Relaxed surfaces of Si3Li6Rh4Pt8Ge3 (P4/mmm)

Miller indices refer to the conventional cell with roughly a = 4.0 Å, c = 19.4 Å. A slab's termination, or an adsorbate's site, needn't be the most stable one. Unless it was free, the lattice is the bulk crystal's, which may come from another functional.

A (001) slab with O added as an adsorbate (6 Ge, 12 Li, 1 O, 16 Pt, 8 Rh and 6 Si atoms), relaxed in RPBE with the first 42 atoms held:
49
Lattice="5.7648 0 0 0 5.7648 0 0 0 34.0214" pbc="T T F"
Li 0 0 6.012
Ge 2.882 0 6.363
Pt 1.408 1.489 7.802
Pt 4.357 1.489 7.802
Pt 1.408 4.276 7.802
Pt 4.357 4.276 7.802
Ge 0 0 9.424
Li 2.882 0 9.438
Ge 2.882 2.882 9.473
Li 0 2.882 9.57
Pt 1.445 1.432 11.282
Pt 4.32 1.432 11.282
Pt 1.445 4.333 11.282
Pt 4.32 4.333 11.282
Li 0 0 12.801
Li 2.882 2.882 12.791
Si 2.882 0 12.896
Si 0 2.882 12.884
Rh 1.44 1.442 14.286
Rh 4.324 1.442 14.286
Rh 1.44 4.323 14.286
Rh 4.324 4.323 14.286
Si 0 0 15.76
Li 2.882 0 15.758
Li 0 2.882 15.763
Si 2.882 2.882 15.762
Rh 1.442 1.44 17.235
Rh 4.323 1.44 17.235
Rh 1.442 4.325 17.235
Rh 4.323 4.325 17.235
Si 2.882 0 18.637
Si 0 2.882 18.625
Li 0 0 18.73
Li 2.882 2.882 18.72
Pt 1.437 1.451 20.24
Pt 4.327 1.451 20.24
Pt 1.437 4.314 20.24
Pt 4.327 4.314 20.24
Ge 0 0 22.049
Li 2.882 0 21.951
Li 0 2.882 22.084
Ge 2.882 2.882 22.098
Pt 4.26 1.386 23.68
Pt 4.26 4.375 23.684
Pt 1.477 1.395 23.77
Pt 1.474 4.372 23.769
Ge 5.748 2.88 25.098
Li 3.292 2.798 26.171
O 5.08 2.856 26.686

A (001) slab with O added as an adsorbate (6 Ge, 12 Li, 1 O, 16 Pt, 8 Rh and 6 Si atoms), relaxed in RPBE with the first 42 atoms held:
49
Lattice="5.7648 0 0 0 5.7648 0 0 0 34.0214" pbc="T T F"
Li 0 0 6.012
Ge 2.882 0 6.363
Pt 1.408 1.489 7.802
Pt 4.357 1.489 7.802
Pt 1.408 4.276 7.802
Pt 4.357 4.276 7.802
Ge 0 0 9.424
Li 2.882 0 9.438
Ge 2.882 2.882 9.473
Li 0 2.882 9.57
Pt 1.445 1.432 11.282
Pt 4.32 1.432 11.282
Pt 1.445 4.333 11.282
Pt 4.32 4.333 11.282
Li 0 0 12.801
Li 2.882 2.882 12.791
Si 2.882 0 12.896
Si 0 2.882 12.884
Rh 1.44 1.442 14.286
Rh 4.324 1.442 14.286
Rh 1.44 4.323 14.286
Rh 4.324 4.323 14.286
Si 0 0 15.76
Li 2.882 0 15.758
Li 0 2.882 15.763
Si 2.882 2.882 15.762
Rh 1.442 1.44 17.235
Rh 4.323 1.44 17.235
Rh 1.442 4.325 17.235
Rh 4.323 4.325 17.235
Si 2.882 0 18.637
Si 0 2.882 18.625
Li 0 0 18.73
Li 2.882 2.882 18.72
Pt 1.437 1.451 20.24
Pt 4.327 1.451 20.24
Pt 1.437 4.314 20.24
Pt 4.327 4.314 20.24
Ge 0 0 22.049
Li 2.882 0 21.951
Li 0 2.882 22.084
Ge 2.882 2.882 22.098
Pt 1.493 1.392 23.725
Pt 4.272 1.392 23.725
Pt 1.493 4.374 23.725
Pt 4.271 4.374 23.725
Ge 0 2.881 25.097
Li 2.882 2.855 25.977
O 0 2.868 26.797

A (001) slab with CO added as an adsorbate (1 C, 6 Ge, 12 Li, 1 O, 16 Pt, 8 Rh and 6 Si atoms), relaxed in RPBE with the first 42 atoms held:
50
Lattice="5.7648 0 0 0 5.7648 0 0 0 34.0214" pbc="T T F"
Li 0 0 6.012
Ge 2.882 0 6.363
Pt 1.408 1.489 7.802
Pt 4.357 1.489 7.802
Pt 1.408 4.276 7.802
Pt 4.357 4.276 7.802
Ge 0 0 9.424
Li 2.882 0 9.438
Ge 2.882 2.882 9.473
Li 0 2.882 9.57
Pt 1.445 1.432 11.282
Pt 4.32 1.432 11.282
Pt 1.445 4.333 11.282
Pt 4.32 4.333 11.282
Li 0 0 12.801
Li 2.882 2.882 12.791
Si 2.882 0 12.896
Si 0 2.882 12.884
Rh 1.44 1.442 14.286
Rh 4.324 1.442 14.286
Rh 1.44 4.323 14.286
Rh 4.324 4.323 14.286
Si 0 0 15.76
Li 2.882 0 15.758
Li 0 2.882 15.763
Si 2.882 2.882 15.762
Rh 1.442 1.44 17.235
Rh 4.323 1.44 17.235
Rh 1.442 4.325 17.235
Rh 4.323 4.325 17.235
Si 2.882 0 18.637
Si 0 2.882 18.625
Li 0 0 18.73
Li 2.882 2.882 18.72
Pt 1.437 1.451 20.24
Pt 4.327 1.451 20.24
Pt 1.437 4.314 20.24
Pt 4.327 4.314 20.24
Ge 0 0 22.049
Li 2.882 0 21.951
Li 0 2.882 22.084
Ge 2.882 2.882 22.098
Pt 4.36 1.422 23.677
Pt 4.346 4.355 23.671
Pt 1.513 4.379 23.838
Pt 1.589 1.516 24.277
Ge 5.571 2.898 25.371
C 1.843 5.694 25.416
Li 2.894 3.482 25.969
O 2.175 5.386 26.538

A (001) slab with CO added as an adsorbate (1 C, 6 Ge, 12 Li, 1 O, 16 Pt, 8 Rh and 6 Si atoms), relaxed in RPBE with the first 42 atoms held:
50
Lattice="5.7648 0 0 0 5.7648 0 0 0 34.0214" pbc="T T F"
Li 0 0 6.012
Ge 2.882 0 6.363
Pt 1.408 1.489 7.802
Pt 4.357 1.489 7.802
Pt 1.408 4.276 7.802
Pt 4.357 4.276 7.802
Ge 0 0 9.424
Li 2.882 0 9.438
Ge 2.882 2.882 9.473
Li 0 2.882 9.57
Pt 1.445 1.432 11.282
Pt 4.32 1.432 11.282
Pt 1.445 4.333 11.282
Pt 4.32 4.333 11.282
Li 0 0 12.801
Li 2.882 2.882 12.791
Si 2.882 0 12.896
Si 0 2.882 12.884
Rh 1.44 1.442 14.286
Rh 4.324 1.442 14.286
Rh 1.44 4.323 14.286
Rh 4.324 4.323 14.286
Si 0 0 15.76
Li 2.882 0 15.758
Li 0 2.882 15.763
Si 2.882 2.882 15.762
Rh 1.442 1.44 17.235
Rh 4.323 1.44 17.235
Rh 1.442 4.325 17.235
Rh 4.323 4.325 17.235
Si 2.882 0 18.637
Si 0 2.882 18.625
Li 0 0 18.73
Li 2.882 2.882 18.72
Pt 1.437 1.451 20.24
Pt 4.327 1.451 20.24
Pt 1.437 4.314 20.24
Pt 4.327 4.314 20.24
Ge 0 0 22.049
Li 2.882 0 21.951
Li 0 2.882 22.084
Ge 2.882 2.882 22.098
Pt 4.356 1.411 23.679
Pt 4.356 4.354 23.679
Pt 1.556 1.437 24.049
Pt 1.556 4.328 24.049
Ge 5.627 2.882 25.352
C 1.773 0 25.47
Li 2.991 2.882 25.816
O 2.031 0 26.636

A (001) slab (6 Ge, 12 Li, 16 Pt, 8 Rh and 6 Si atoms), relaxed in RPBE with the first 42 atoms held:
48
Lattice="5.7648 0 0 0 5.7648 0 0 0 34.0214" pbc="T T F"
Li 0 0 6.012
Ge 2.882 0 6.363
Pt 1.408 1.489 7.802
Pt 4.357 1.489 7.802
Pt 1.408 4.276 7.802
Pt 4.357 4.276 7.802
Ge 0 0 9.424
Li 2.882 0 9.438
Ge 2.882 2.882 9.473
Li 0 2.882 9.57
Pt 1.445 1.432 11.282
Pt 4.32 1.432 11.282
Pt 1.445 4.333 11.282
Pt 4.32 4.333 11.282
Li 0 0 12.801
Li 2.882 2.882 12.791
Si 2.882 0 12.896
Si 0 2.882 12.884
Rh 1.44 1.442 14.286
Rh 4.324 1.442 14.286
Rh 1.44 4.323 14.286
Rh 4.324 4.323 14.286
Si 0 0 15.76
Li 2.882 0 15.758
Li 0 2.882 15.763
Si 2.882 2.882 15.762
Rh 1.442 1.44 17.235
Rh 4.323 1.44 17.235
Rh 1.442 4.325 17.235
Rh 4.323 4.325 17.235
Si 2.882 0 18.637
Si 0 2.882 18.625
Li 0 0 18.73
Li 2.882 2.882 18.72
Pt 1.437 1.451 20.24
Pt 4.327 1.451 20.24
Pt 1.437 4.314 20.24
Pt 4.327 4.314 20.24
Ge 0 0 22.049
Li 2.882 0 21.951
Li 0 2.882 22.084
Ge 2.882 2.882 22.098
Pt 1.473 1.392 23.72
Pt 4.29 1.391 23.721
Pt 1.476 4.371 23.723
Pt 4.29 4.37 23.724
Ge 0 2.881 25.162
Li 2.882 2.877 25.507
